Ta2PtCu3 (R-3m)

Ta2PtCu3 was built from Ta2PtAl3 (R-3m; itself a constructed crystal) by replacing Al by Cu.

Method
r2SCAN: meta-GGA DFT, gave the structure
HSE06: hybrid DFT, relaxed for itself
PBEsol: plane-wave DFT, relaxed for itself
r2SCAN+SOC: meta-GGA DFT, relaxed for itself

Computing times, on virtual CPUs of a shared Intel Xeon server
Method | k-points | One run
r2SCAN | 9×9×9 | 2 min on 1 CPU
PBEsol | 9×9×9 | 97 s on 1 CPU
r2SCAN+SOC | 9×9×9 | 3.2 min on 2 CPUs
HSEsol | 7×7×7 | 1.7 min on 4 CPUs
HSE06 | 7×7×7 | 1.8 min on 4 CPUs
One run is the wall time to compute the 6-atom cell from scratch, at fixed geometry with those k-points, plus any analysis of its bands, orbitals and charges, which differs between methods.

HSE06 tends to make a metal's bands too wide and its moments too large, so a GGA is often nearer to measurement. The density of states is a broadened average over interpolated bands, and can be 20% or more from the value at the Fermi level itself.

Structure
{"space_group": "R-3m (No. 166, hexagonal axes)", "abc_angstrom": [4.88, 4.88, 12.344], "angles": [90, 90, 120], "sites": [["Cu", "9d", 0, 0.5, 0.5], ["Ta", "6c", 0, 0, 0.3789], ["Pt", "3a", 0, 0, 0]]}

Properties
Property | r2SCAN | HSE06 | PBEsol | r2SCAN+SOC
Formation energy (eV/atom) | −0.076 | −0.024 | −0.077 | −0.089
Volume per atom (Å³) | 14.14 | 14.27 | 13.94 | 14.12
Bulk modulus (GPa) | n/a | n/a | 226 | n/a
Density of states at E_F (states/eV per atom) | 0.96 | 0.57 | 1.09 | 0.87
Shear modulus (GPa) | n/a | n/a | 85 | n/a
Debye temperature from elasticity (K) | n/a | n/a | 332 | n/a
Highest phonon at Γ (cm⁻¹) | 347 | 344 | 354 | n/a

It has no band gap in r2SCAN. It has none in HSEsol or HSE06 either. The force field EAM disagrees on the shear modulus, giving 53 GPa.

Stability
At 0 K, r2SCAN finds no imaginary vibration at the zone centre.